Relaxed structures from a DFT study of these cases:
- a 2-atom Sn cluster on bare α-Al2O3(0001)
- a single Sn adatom on bare α-Al2O3(0001)
- a 3-atom Sn cluster on bare α-Al2O3(0001)
- a 4-atom Sn cluster on bare α-Al2O3(0001)
- a 5-atom Sn cluster on bare α-Al2O3(0001)
- a 6-atom Sn cluster on bare α-Al2O3(0001)

They can include metastable forms and reference structures, such as a clean host or a free molecule. Learned potentials proposed many of the starting structures, and made any amorphous part.

A slab (Al56O84Sn4), relaxed in r2SCAN+rVV10 with the first 35 atoms held:
144
Lattice="12.5758 0 0 -6.2879 10.891 0 0 0 25.3" pbc="T T F"
Al 0.001 0 2
Al 8.085 1.556 2
Al 3.594 3.112 2
Al -0.897 4.668 2
Al 7.187 6.224 2
Al 2.696 7.78 2
Al -1.796 9.336 2
O 11.002 0.59 2.137
O 1.299 1.069 2.137
O 3.871 1.453 2.137
O 6.511 2.146 2.137
O 9.383 2.625 2.137
O -0.621 3.009 2.137
O 2.019 3.702 2.137
O 4.892 4.181 2.137
O 7.464 4.565 2.137
O -2.472 5.258 2.137
O 0.401 5.737 2.137
O 2.972 6.121 2.137
O 5.612 6.814 2.137
O -4.091 7.293 2.137
O -1.519 7.677 2.137
O 1.121 8.369 2.137
O 3.994 8.848 2.137
O 6.565 9.233 2.137
O -3.37 9.925 2.137
O -0.498 10.404 2.137
O 2.074 10.789 2.137
Al 5.39 1.038 3.002
Al 0.899 2.593 3.002
Al 8.984 4.149 3.002
Al 4.492 5.705 3.002
Al 0.001 7.261 3.002
Al -4.49 8.817 3.002
Al 3.594 10.373 3.002
Al 2.693 0.515 3.283
Al 10.779 2.078 3.286
Al 6.294 3.623 3.278
Al 1.788 5.185 3.281
Al -2.69 6.741 3.282
Al 5.396 8.305 3.274
Al 0.897 9.859 3.281
O 4.283 0.07 4.276
O 6.79 0.572 4.277
O 9.591 0.93 4.273
O -0.215 1.615 4.283
O 2.293 2.109 4.279
O 5.09 2.512 4.299
O 7.866 3.178 4.276
O 10.388 3.673 4.279
O 0.612 4.044 4.281
O 3.382 4.723 4.29
O 5.891 5.239 4.272
O 8.707 5.599 4.266
O -1.095 6.285 4.275
O 1.427 6.779 4.3
O 4.192 7.154 4.285
O 6.956 7.826 4.286
O -3.091 8.338 4.279
O -0.277 8.711 4.279
O 2.478 9.406 4.276
O 4.989 9.894 4.275
O -4.783 10.264 4.274
Al 8.088 1.562 5.179
Al 3.556 3.087 5.195
Al -0.897 4.667 5.188
Al 7.225 6.207 5.155
Al 2.69 7.82 5.179
Al -1.79 9.338 5.173
Al 6.283 10.888 5.177
Al 4.494 5.701 5.468
Al 5.391 1.043 5.59
Al 0.88 2.582 5.598
Al 8.997 4.139 5.625
Al 0.003 7.25 5.593
Al -4.48 8.824 5.607
Al 3.593 10.399 5.589
O 9.201 2.5 6.445
O 7.457 4.794 6.444
O 6.558 9.44 6.438
O -3.177 9.835 6.444
O 8.37 0.1 6.481
O 11.178 0.48 6.481
O 1.116 0.959 6.489
O 3.885 1.685 6.492
O 6.683 2.042 6.472
O -0.618 3.215 6.486
O 2.188 3.571 6.476
O -2.286 5.169 6.453
O 0.227 5.638 6.494
O 5.702 6.659 6.538
O 8.264 7.181 6.457
O -1.505 7.883 6.463
O 1.321 8.237 6.483
O 3.801 8.746 6.462
O -0.673 10.314 6.473
O 4.725 4.193 6.559
O 3.08 6.279 6.58
Al 5.394 8.342 7.387
Al 2.68 0.478 7.504
Al 10.759 2.096 7.501
Al 6.354 3.613 7.487
Al 1.755 5.146 7.539
Al -2.704 6.738 7.471
Al 0.9 9.871 7.479
Al 7.227 6.216 7.743
Al -1.811 9.332 7.741
Al 8.104 1.593 7.767
Al 3.568 3.079 7.812
Al -0.956 4.659 7.781
Al 2.685 7.794 7.798
Al -6.269 10.88 7.764
Al 4.452 5.664 8.017
O -2.955 8.234 8.547
O 6.979 0.462 8.623
O 9.603 1.146 8.642
O -0.41 1.503 8.64
O 5.129 2.691 8.624
O 7.73 3.132 8.584
O 10.489 3.574 8.605
O 0.58 4.233 8.65
O 3.189 4.631 8.595
O 6.04 5.134 8.613
O 8.704 5.794 8.637
O -1.312 6.203 8.63
O 1.563 6.677 8.636
O 4.264 7.328 8.615
O 6.762 7.783 8.59
O -0.278 8.923 8.609
O 2.305 9.311 8.645
O 5.143 9.77 8.582
O -4.77 10.394 8.631
O -2.189 10.858 8.626
O 2.442 1.972 8.65
Al 5.401 1.032 8.8
Al 0.873 2.58 8.835
Al -0.014 7.265 8.799
Al 3.588 10.393 8.841
Al -4.463 8.778 9.172
Al 8.982 4.145 9.287
Sn 5.409 7.75 10.601
Sn 5.978 4.915 10.964
Sn 8.441 6.74 11.155
Sn 8.582 4.133 12.069

A slab (Al56O84Sn4), relaxed in r2SCAN+rVV10 with the first 35 atoms held:
144
Lattice="12.5758 0 0 -6.2879 10.891 0 0 0 25.3" pbc="T T F"
Al 0.001 0 2
Al 8.085 1.556 2
Al 3.594 3.112 2
Al -0.897 4.668 2
Al 7.187 6.224 2
Al 2.696 7.78 2
Al -1.796 9.336 2
O 11.002 0.59 2.137
O 1.299 1.069 2.137
O 3.871 1.453 2.137
O 6.511 2.146 2.137
O 9.383 2.625 2.137
O -0.621 3.009 2.137
O 2.019 3.702 2.137
O 4.892 4.181 2.137
O 7.464 4.565 2.137
O -2.472 5.258 2.137
O 0.401 5.737 2.137
O 2.972 6.121 2.137
O 5.612 6.814 2.137
O -4.091 7.293 2.137
O -1.519 7.677 2.137
O 1.121 8.369 2.137
O 3.994 8.848 2.137
O 6.565 9.233 2.137
O -3.37 9.925 2.137
O -0.498 10.404 2.137
O 2.074 10.789 2.137
Al 5.39 1.038 3.002
Al 0.899 2.593 3.002
Al 8.984 4.149 3.002
Al 4.492 5.705 3.002
Al 0.001 7.261 3.002
Al -4.49 8.817 3.002
Al 3.594 10.373 3.002
Al 2.697 0.526 3.281
Al 10.778 2.077 3.282
Al 6.288 3.628 3.283
Al 1.797 5.188 3.283
Al -2.69 6.734 3.274
Al 5.382 8.3 3.281
Al 0.904 9.853 3.282
O 4.258 0.048 4.303
O 6.783 0.559 4.285
O 9.597 0.926 4.278
O -0.215 1.622 4.275
O 2.301 2.115 4.28
O 5.092 2.482 4.286
O 7.863 3.176 4.284
O 10.379 3.675 4.268
O 0.613 4.042 4.268
O 3.379 4.728 4.283
O 5.886 5.221 4.276
O 8.682 5.616 4.283
O -1.114 6.293 4.266
O 1.408 6.788 4.277
O 4.207 7.157 4.28
O 6.977 7.835 4.281
O -3.089 8.355 4.279
O -0.275 8.716 4.27
O 2.494 9.398 4.275
O 5.019 9.893 4.299
O -4.784 10.266 4.289
Al 0.001 0.036 5.197
Al 8.087 1.548 5.182
Al 3.585 3.113 5.188
Al -0.896 4.671 5.156
Al 7.16 6.2 5.175
Al 2.7 7.785 5.184
Al -1.755 9.321 5.17
Al -4.492 8.812 5.475
Al 5.381 1.044 5.598
Al 0.895 2.61 5.594
Al 8.977 4.136 5.606
Al 4.477 5.701 5.592
Al 0.025 7.255 5.608
Al 3.594 10.369 5.594
O 9.193 2.505 6.446
O -2.303 5.163 6.422
O 0.216 5.62 6.434
O -1.523 7.913 6.43
O 8.368 0.098 6.483
O 11.192 0.467 6.487
O 1.103 0.987 6.474
O 3.867 1.654 6.499
O 6.676 2.039 6.486
O -0.624 3.223 6.458
O 2.192 3.598 6.481
O 4.709 4.087 6.49
O 7.478 4.808 6.489
O 2.977 6.332 6.481
O 5.785 6.691 6.47
O 8.321 7.253 6.515
O 1.31 8.276 6.455
O 3.819 8.752 6.486
O 6.657 9.386 6.547
O -0.715 10.303 6.485
O -3.299 9.745 6.596
Al -2.632 6.724 7.356
Al 2.672 0.561 7.543
Al 10.759 2.109 7.471
Al 6.303 3.633 7.505
Al 1.766 5.211 7.484
Al 5.365 8.279 7.519
Al 0.896 9.835 7.497
Al -0.915 4.684 7.729
Al -0.017 0.05 7.814
Al 8.087 1.579 7.762
Al 3.586 3.132 7.768
Al 7.17 6.204 7.768
Al 2.661 7.776 7.768
Al -1.761 9.321 7.794
Al -4.527 8.881 8.046
O -1.289 6.25 8.512
O 6.961 0.452 8.62
O 9.604 1.152 8.628
O -0.418 1.574 8.643
O 5.108 2.703 8.637
O 7.713 3.115 8.613
O -2.066 3.596 8.552
O 0.592 4.276 8.623
O 3.173 4.649 8.635
O 1.525 6.687 8.602
O 4.196 7.36 8.639
O 6.828 7.758 8.575
O -2.971 8.192 8.614
O -0.271 8.873 8.632
O 2.29 9.305 8.637
O 5.153 9.792 8.622
O -4.777 10.492 8.61
O -2.19 10.855 8.636
O 2.456 2.042 8.655
O 6.056 5.122 8.653
O 8.719 5.792 8.688
Al 5.39 1.044 8.793
Al 4.474 5.705 8.808
Al 3.58 10.382 8.787
Al 0.882 2.631 8.858
Al 8.999 4.102 9.199
Al -0.009 7.243 9.157
Sn -3.428 7.038 10.486
Sn -0.544 6.179 11.664
Sn 9.994 4.178 11.781
Sn -0.394 4.106 13.478

A slab (Al56O84Sn4), relaxed in r2SCAN+rVV10 with the first 35 atoms held:
144
Lattice="12.5758 0 0 -6.2879 10.891 0 0 0 25.3" pbc="T T F"
Al 0.001 0 2
Al 8.085 1.556 2
Al 3.594 3.112 2
Al -0.897 4.668 2
Al 7.187 6.224 2
Al 2.696 7.78 2
Al -1.796 9.336 2
O 11.002 0.59 2.137
O 1.299 1.069 2.137
O 3.871 1.453 2.137
O 6.511 2.146 2.137
O 9.383 2.625 2.137
O -0.621 3.009 2.137
O 2.019 3.702 2.137
O 4.892 4.181 2.137
O 7.464 4.565 2.137
O -2.472 5.258 2.137
O 0.401 5.737 2.137
O 2.972 6.121 2.137
O 5.612 6.814 2.137
O -4.091 7.293 2.137
O -1.519 7.677 2.137
O 1.121 8.369 2.137
O 3.994 8.848 2.137
O 6.565 9.233 2.137
O -3.37 9.925 2.137
O -0.498 10.404 2.137
O 2.074 10.789 2.137
Al 5.39 1.038 3.002
Al 0.899 2.593 3.002
Al 8.984 4.149 3.002
Al 4.492 5.705 3.002
Al 0.001 7.261 3.002
Al -4.49 8.817 3.002
Al 3.594 10.373 3.002
Al 2.695 0.52 3.285
Al 10.783 2.069 3.281
Al 6.282 3.631 3.283
Al 1.801 5.186 3.283
Al -2.689 6.748 3.279
Al 5.389 8.3 3.283
Al 0.897 9.852 3.284
O 4.273 0.056 4.284
O 6.786 0.554 4.28
O 9.584 0.955 4.301
O -0.217 1.622 4.278
O 2.302 2.115 4.279
O 5.104 2.482 4.276
O 7.874 3.17 4.29
O 10.383 3.68 4.277
O 0.618 4.046 4.273
O 3.39 4.73 4.276
O 5.915 5.221 4.294
O 8.687 5.601 4.285
O -1.12 6.275 4.29
O 1.396 6.783 4.278
O 4.213 7.156 4.279
O 6.973 7.85 4.274
O -3.092 8.338 4.277
O -0.289 8.707 4.283
O 2.482 9.406 4.277
O 4.994 9.908 4.279
O -4.778 10.267 4.278
Al 0.003 0.007 5.179
Al 8.051 1.542 5.196
Al 3.599 3.111 5.174
Al -0.871 4.655 5.164
Al 7.18 6.256 5.183
Al 2.699 7.781 5.161
Al -1.799 9.329 5.179
Al 8.987 4.154 5.489
Al 5.376 1.025 5.593
Al 0.908 2.583 5.611
Al 4.497 5.693 5.615
Al 0.006 7.267 5.614
Al -4.493 8.831 5.58
Al 3.597 10.384 5.59
O 2.959 6.335 6.445
O 8.376 0.123 6.489
O 11.177 0.493 6.483
O 1.115 0.952 6.458
O 3.871 1.651 6.481
O 6.675 2.013 6.478
O -0.609 3.235 6.458
O 2.199 3.599 6.456
O 4.718 4.059 6.465
O -2.335 5.138 6.501
O 0.204 5.638 6.494
O 5.824 6.684 6.462
O 8.295 7.204 6.468
O -1.529 7.875 6.46
O 1.314 8.255 6.469
O 3.817 8.76 6.46
O 6.577 9.435 6.48
O -3.203 9.8 6.494
O -0.685 10.292 6.478
O 9.203 2.631 6.557
O 7.553 4.726 6.564
Al 1.818 5.183 7.435
Al -2.702 6.772 7.423
Al 2.685 0.528 7.485
Al 10.825 2.081 7.525
Al 6.24 3.609 7.536
Al 5.393 8.29 7.466
Al 0.891 9.817 7.49
Al -0.869 4.663 7.739
Al 2.704 7.77 7.724
Al 0.008 0.017 7.759
Al 8.057 1.527 7.808
Al 3.567 3.112 7.754
Al 7.163 6.221 7.802
Al -1.776 9.313 7.765
Al 8.943 4.094 8.099
O 4.232 7.336 8.547
O 6.941 0.412 8.645
O 9.611 1.132 8.624
O -0.365 1.544 8.62
O 2.443 2.014 8.613
O 5.073 2.676 8.648
O 7.658 3.069 8.606
O -2.038 3.604 8.585
O 0.627 4.236 8.646
O 3.209 4.667 8.562
O 6.025 5.125 8.639
O 8.753 5.77 8.576
O 6.797 7.75 8.64
O -2.915 8.203 8.637
O -0.263 8.859 8.591
O 2.31 9.287 8.621
O 5.178 9.782 8.617
O -4.768 10.485 8.634
O -2.202 10.836 8.631
O -1.271 6.208 8.676
O 1.59 6.665 8.677
Al -4.487 8.83 8.749
Al 5.372 1.022 8.804
Al 3.604 10.364 8.777
Al 0.912 2.564 9.133
Al 4.481 5.72 9.079
Al 0.039 7.302 9.252
Sn -2.306 5.861 10.681
Sn 2.475 6.2 10.933
Sn 0.241 4.269 11.135
Sn 0.083 7.078 12.061

A slab (Al56O84Sn4), relaxed in r2SCAN+rVV10 with the first 35 atoms held:
144
Lattice="12.5758 0 0 -6.2879 10.891 0 0 0 25.3" pbc="T T F"
Al 0.001 0 2
Al 8.085 1.556 2
Al 3.594 3.112 2
Al -0.897 4.668 2
Al 7.187 6.224 2
Al 2.696 7.78 2
Al -1.796 9.336 2
O 11.002 0.59 2.137
O 1.299 1.069 2.137
O 3.871 1.453 2.137
O 6.511 2.146 2.137
O 9.383 2.625 2.137
O -0.621 3.009 2.137
O 2.019 3.702 2.137
O 4.892 4.181 2.137
O 7.464 4.565 2.137
O -2.472 5.258 2.137
O 0.401 5.737 2.137
O 2.972 6.121 2.137
O 5.612 6.814 2.137
O -4.091 7.293 2.137
O -1.519 7.677 2.137
O 1.121 8.369 2.137
O 3.994 8.848 2.137
O 6.565 9.233 2.137
O -3.37 9.925 2.137
O -0.498 10.404 2.137
O 2.074 10.789 2.137
Al 5.39 1.038 3.002
Al 0.899 2.593 3.002
Al 8.984 4.149 3.002
Al 4.492 5.705 3.002
Al 0.001 7.261 3.002
Al -4.49 8.817 3.002
Al 3.594 10.373 3.002
Al 2.694 0.517 3.284
Al 10.78 2.075 3.285
Al 6.292 3.623 3.277
Al 1.789 5.184 3.283
Al -2.69 6.743 3.285
Al 5.396 8.306 3.276
Al 0.897 9.857 3.285
O 4.281 0.067 4.278
O 6.784 0.571 4.276
O 9.591 0.934 4.278
O -0.216 1.619 4.271
O 2.296 2.111 4.271
O 5.095 2.513 4.293
O 7.867 3.177 4.277
O 10.382 3.676 4.279
O 0.613 4.048 4.277
O 3.388 4.732 4.28
O 5.899 5.24 4.276
O 8.706 5.6 4.273
O -1.1 6.284 4.289
O 1.424 6.777 4.308
O 4.193 7.156 4.282
O 6.962 7.828 4.29
O -3.09 8.334 4.288
O -0.279 8.709 4.29
O 2.478 9.403 4.282
O 4.991 9.887 4.275
O -4.783 10.255 4.272
Al 12.572 0 5.155
Al 8.083 1.558 5.177
Al 3.558 3.098 5.181
Al -0.895 4.659 5.188
Al 7.221 6.213 5.167
Al 2.692 7.816 5.19
Al -1.793 9.339 5.184
Al 4.499 5.712 5.464
Al 5.394 1.042 5.588
Al 0.886 2.584 5.615
Al 8.998 4.142 5.59
Al 0.002 7.249 5.602
Al -4.486 8.818 5.615
Al 3.587 10.388 5.612
O 11.189 0.473 6.449
O 1.118 0.931 6.438
O 2.201 3.588 6.446
O 8.348 0.109 6.457
O 3.887 1.683 6.467
O 6.68 2.045 6.48
O 9.197 2.526 6.473
O -0.63 3.226 6.459
O 4.717 4.193 6.539
O 7.48 4.775 6.463
O -2.302 5.151 6.49
O 0.23 5.633 6.508
O 5.726 6.688 6.516
O 8.267 7.181 6.48
O -1.513 7.88 6.486
O 1.32 8.234 6.493
O 3.805 8.736 6.472
O 6.566 9.428 6.479
O -3.188 9.826 6.46
O -0.682 10.315 6.487
O 3.092 6.279 6.587
Al 2.674 0.507 7.45
Al 5.388 8.344 7.429
Al 10.787 2.057 7.474
Al 6.313 3.62 7.51
Al -2.702 6.753 7.503
Al 0.908 9.86 7.491
Al 1.763 5.126 7.555
Al 0.001 0.01 7.722
Al 7.217 6.221 7.746
Al 8.098 1.541 7.755
Al 3.548 3.081 7.789
Al -0.897 4.64 7.778
Al 2.7 7.808 7.818
Al -1.83 9.329 7.769
Al 4.449 5.642 7.999
O 6.966 0.448 8.632
O 9.61 1.121 8.594
O -0.382 1.535 8.558
O 2.411 1.979 8.559
O 5.104 2.683 8.607
O 7.691 3.074 8.632
O -2.022 3.542 8.636
O 3.19 4.623 8.599
O 6.033 5.152 8.562
O 8.7 5.798 8.648
O -1.302 6.184 8.637
O 1.573 6.674 8.642
O 4.281 7.309 8.63
O -2.981 8.241 8.6
O -0.286 8.917 8.621
O 2.324 9.333 8.637
O 5.14 9.796 8.612
O -2.218 10.866 8.627
O 0.604 4.191 8.664
O 6.785 7.745 8.691
O -4.79 10.452 8.662
Al 5.387 1.028 8.763
Al 8.989 4.139 8.799
Al -0.007 7.258 8.784
Al 0.882 2.555 9.121
Al 3.569 10.412 9.129
Al -4.469 8.819 9.268
Sn 5.62 7.046 10.544
Sn 1.428 0.577 11.03
Sn 5.233 9.942 11.175
Sn -4.813 8.857 12.069

A slab (Al56O84Sn4), relaxed in r2SCAN+rVV10 with the first 35 atoms held:
144
Lattice="12.5758 0 0 -6.2879 10.891 0 0 0 25.3" pbc="T T F"
Al 0.001 0 2
Al 8.085 1.556 2
Al 3.594 3.112 2
Al -0.897 4.668 2
Al 7.187 6.224 2
Al 2.696 7.78 2
Al -1.796 9.336 2
O 11.002 0.59 2.137
O 1.299 1.069 2.137
O 3.871 1.453 2.137
O 6.511 2.146 2.137
O 9.383 2.625 2.137
O -0.621 3.009 2.137
O 2.019 3.702 2.137
O 4.892 4.181 2.137
O 7.464 4.565 2.137
O -2.472 5.258 2.137
O 0.401 5.737 2.137
O 2.972 6.121 2.137
O 5.612 6.814 2.137
O -4.091 7.293 2.137
O -1.519 7.677 2.137
O 1.121 8.369 2.137
O 3.994 8.848 2.137
O 6.565 9.233 2.137
O -3.37 9.925 2.137
O -0.498 10.404 2.137
O 2.074 10.789 2.137
Al 5.39 1.038 3.002
Al 0.899 2.593 3.002
Al 8.984 4.149 3.002
Al 4.492 5.705 3.002
Al 0.001 7.261 3.002
Al -4.49 8.817 3.002
Al 3.594 10.373 3.002
Al 2.697 0.526 3.283
Al 10.778 2.077 3.284
Al 6.288 3.628 3.285
Al 1.797 5.188 3.285
Al -2.69 6.734 3.276
Al 5.383 8.3 3.283
Al 0.904 9.853 3.283
O 4.259 0.048 4.304
O 6.782 0.558 4.287
O 9.598 0.925 4.279
O -0.215 1.622 4.276
O 2.3 2.114 4.282
O 5.094 2.481 4.287
O 7.863 3.177 4.286
O 10.379 3.675 4.27
O 0.613 4.042 4.27
O 3.379 4.73 4.284
O 5.885 5.22 4.278
O 8.683 5.616 4.285
O -1.114 6.295 4.268
O 1.407 6.787 4.278
O 4.208 7.157 4.281
O 6.977 7.835 4.282
O -3.09 8.353 4.28
O -0.275 8.716 4.271
O 2.494 9.4 4.276
O 5.018 9.892 4.3
O -4.782 10.266 4.29
Al 0.001 0.035 5.196
Al 8.087 1.549 5.182
Al 3.585 3.113 5.186
Al -0.896 4.672 5.156
Al 7.16 6.2 5.175
Al 2.699 7.785 5.183
Al -1.756 9.321 5.17
Al -4.492 8.811 5.477
Al 5.381 1.044 5.6
Al 0.894 2.61 5.596
Al 8.977 4.136 5.607
Al 4.477 5.701 5.594
Al 0.025 7.255 5.609
Al 3.595 10.369 5.596
O 9.191 2.505 6.447
O -2.302 5.163 6.424
O 0.212 5.622 6.438
O -1.521 7.914 6.433
O 8.367 0.098 6.483
O 11.193 0.467 6.487
O 1.102 0.985 6.474
O 3.865 1.654 6.498
O 6.678 2.04 6.486
O -0.626 3.224 6.458
O 2.193 3.598 6.48
O 4.708 4.086 6.49
O 7.48 4.809 6.491
O 2.975 6.333 6.481
O 5.785 6.693 6.47
O 8.319 7.253 6.517
O 1.311 8.275 6.457
O 3.82 8.751 6.486
O 6.657 9.386 6.549
O -0.714 10.301 6.485
O -3.298 9.744 6.596
Al -2.633 6.725 7.357
Al 2.672 0.561 7.542
Al 10.759 2.108 7.471
Al 6.302 3.633 7.504
Al 1.766 5.21 7.483
Al 5.365 8.28 7.521
Al 0.897 9.835 7.497
Al -0.915 4.683 7.731
Al -0.017 0.05 7.815
Al 8.086 1.578 7.762
Al 3.585 3.132 7.768
Al 7.17 6.204 7.77
Al 2.662 7.776 7.769
Al -1.761 9.322 7.795
Al -4.526 8.881 8.049
O -1.29 6.25 8.513
O 6.96 0.452 8.62
O 9.603 1.151 8.627
O -0.416 1.574 8.643
O 5.107 2.703 8.636
O 7.711 3.114 8.611
O -2.067 3.595 8.551
O 0.593 4.276 8.623
O 3.173 4.649 8.634
O 1.526 6.686 8.6
O 4.196 7.359 8.64
O 6.828 7.758 8.576
O -2.971 8.192 8.614
O -0.271 8.872 8.632
O 2.291 9.305 8.637
O 5.152 9.793 8.622
O -4.777 10.492 8.61
O -2.19 10.856 8.636
O 2.454 2.042 8.654
O 6.055 5.122 8.653
O 8.718 5.793 8.691
Al 5.389 1.045 8.795
Al 4.474 5.705 8.809
Al 3.58 10.382 8.789
Al 0.881 2.632 8.867
Al 8.997 4.101 9.195
Al -0.008 7.243 9.155
Sn -3.416 7.034 10.489
Sn -0.534 6.169 11.656
Sn 10.007 4.162 11.766
Sn -0.36 4.068 13.438

A slab (Al56O84Sn4), relaxed in PBEsol with the first 35 atoms held:
144
Lattice="12.5758 0 0 -6.2879 10.891 0 0 0 25.3" pbc="T T F"
Al 0.001 0 2
Al 8.085 1.556 2
Al 3.594 3.112 2
Al -0.897 4.668 2
Al 7.187 6.224 2
Al 2.696 7.78 2
Al -1.796 9.336 2
O 11.002 0.59 2.137
O 1.299 1.069 2.137
O 3.871 1.453 2.137
O 6.511 2.146 2.137
O 9.383 2.625 2.137
O -0.621 3.009 2.137
O 2.019 3.702 2.137
O 4.892 4.181 2.137
O 7.464 4.565 2.137
O -2.472 5.258 2.137
O 0.401 5.737 2.137
O 2.972 6.121 2.137
O 5.612 6.814 2.137
O -4.091 7.293 2.137
O -1.519 7.677 2.137
O 1.121 8.369 2.137
O 3.994 8.848 2.137
O 6.565 9.233 2.137
O -3.37 9.925 2.137
O -0.498 10.404 2.137
O 2.074 10.789 2.137
Al 5.39 1.038 3.002
Al 0.899 2.593 3.002
Al 8.984 4.149 3.002
Al 4.492 5.705 3.002
Al 0.001 7.261 3.002
Al -4.49 8.817 3.002
Al 3.594 10.373 3.002
Al 2.695 0.52 3.298
Al 10.783 2.069 3.294
Al 6.281 3.631 3.296
Al 1.801 5.186 3.296
Al -2.689 6.748 3.291
Al 5.389 8.3 3.296
Al 0.897 9.851 3.297
O 4.271 0.057 4.296
O 6.785 0.551 4.291
O 9.586 0.956 4.312
O -0.219 1.623 4.288
O 2.302 2.112 4.29
O 5.106 2.481 4.285
O 7.871 3.171 4.3
O 10.382 3.678 4.285
O 0.621 4.045 4.282
O 3.389 4.732 4.285
O 5.914 5.22 4.305
O 8.688 5.603 4.295
O -1.122 6.276 4.3
O 1.395 6.781 4.287
O 4.216 7.157 4.29
O 6.971 7.853 4.284
O -3.093 8.336 4.287
O -0.287 8.708 4.293
O 2.481 9.408 4.287
O 4.995 9.906 4.29
O -4.776 10.267 4.287
Al 0.004 0.008 5.192
Al 8.051 1.541 5.21
Al 3.6 3.112 5.186
Al -0.87 4.655 5.176
Al 7.179 6.257 5.196
Al 2.698 7.781 5.174
Al -1.799 9.328 5.193
Al 8.986 4.154 5.5
Al 5.377 1.025 5.607
Al 0.908 2.584 5.626
Al 4.496 5.693 5.632
Al 0.006 7.266 5.629
Al -4.493 8.831 5.593
Al 3.598 10.384 5.604
O 8.378 0.122 6.512
O 11.175 0.493 6.506
O 1.116 0.951 6.476
O 3.873 1.648 6.504
O 6.673 2.012 6.501
O -0.612 3.234 6.475
O 2.202 3.6 6.473
O 4.72 4.058 6.484
O -2.341 5.136 6.52
O 0.204 5.635 6.508
O 2.958 6.336 6.463
O 5.824 6.686 6.481
O 8.296 7.207 6.493
O -1.531 7.876 6.477
O 1.315 8.257 6.486
O 3.819 8.762 6.482
O 6.58 9.433 6.503
O -3.207 9.797 6.52
O -0.684 10.293 6.501
O 9.204 2.631 6.574
O 7.553 4.727 6.584
Al 2.684 0.53 7.513
Al 1.816 5.184 7.459
Al -2.699 6.771 7.452
Al 5.394 8.289 7.493
Al 0.892 9.814 7.517
Al 10.826 2.084 7.552
Al 6.239 3.612 7.564
Al 0.01 0.021 7.785
Al 8.058 1.53 7.835
Al 3.567 3.114 7.778
Al -0.868 4.662 7.763
Al 7.161 6.221 7.83
Al 2.702 7.768 7.751
Al -1.774 9.309 7.793
Al 8.945 4.096 8.104
O 2.451 2.011 8.648
O 7.657 3.074 8.64
O -2.037 3.604 8.622
O 3.202 4.665 8.597
O 8.754 5.773 8.615
O 4.232 7.345 8.586
O -0.261 8.862 8.629
O 6.95 0.407 8.681
O 9.614 1.144 8.659
O -0.37 1.544 8.656
O 5.074 2.687 8.685
O 0.63 4.241 8.673
O 6.029 5.122 8.678
O -1.273 6.207 8.697
O 1.592 6.658 8.709
O 6.789 7.747 8.678
O -2.908 8.195 8.676
Al -4.487 8.832 8.718
O 2.302 9.282 8.656
O 5.189 9.778 8.651
O -4.768 10.497 8.672
O -2.212 10.83 8.666
Al 5.371 1.022 8.785
Al 3.605 10.365 8.754
Al 4.477 5.722 9.119
Al 0.914 2.566 9.174
Al 0.038 7.297 9.299
Sn -2.321 5.848 10.699
Sn 2.467 6.171 10.966
Sn 0.217 4.266 11.162
Sn 0.073 7.06 12.101
